Relaxed structures from a DFT study of gaseous AlCl(NHMe); name: chloro(methylamido)aluminium

They can include metastable forms and fragments. An ion may have rearranged or come apart. Learned potentials proposed many of the starting structures.

The neutral form of AlCl(NHMe) (1 Al, 1 C, 1 Cl, 4 H and 1 N atoms, doublet), relaxed in ωB97X-D3(BJ):
8
pbc="F F F"
Al -0.124 -1.042 1.686
Cl -2.226 -1.212 1.504
C 0.112 0.488 -0.771
N 0.702 -0.156 0.399
H 0.486 0.056 -1.705
H 0.315 1.565 -0.786
H -0.971 0.355 -0.754
H 1.706 -0.054 0.426

The cation of AlCl(NHMe) (1 Al, 1 C, 1 Cl, 4 H and 1 N atoms, charge +1, singlet), relaxed in ωB97X-D3(BJ):
8
pbc="F F F"
Al 0.008 -1.718 -0.204
Cl -0.714 -3.582 -0.328
C -0.21 1.104 0.158
N 0.592 -0.118 -0.092
H -0.112 1.793 -0.681
H 0.124 1.589 1.075
H -1.266 0.85 0.271
H 1.578 0.083 -0.199

The anion of AlCl(NHMe) (1 Al, 1 C, 1 Cl, 4 H and 1 N atoms, charge -1, singlet), relaxed in ωB97X-D3(BJ):
8
pbc="F F F"
Al 0.777 1.806 -0.007
Cl -0.179 2.796 -1.87
C 0.021 -0.973 0.595
N -0.092 0.199 -0.24
H -0.932 -1.274 1.063
H 0.409 -1.858 0.063
H 0.722 -0.765 1.413
H -0.727 0.069 -1.016
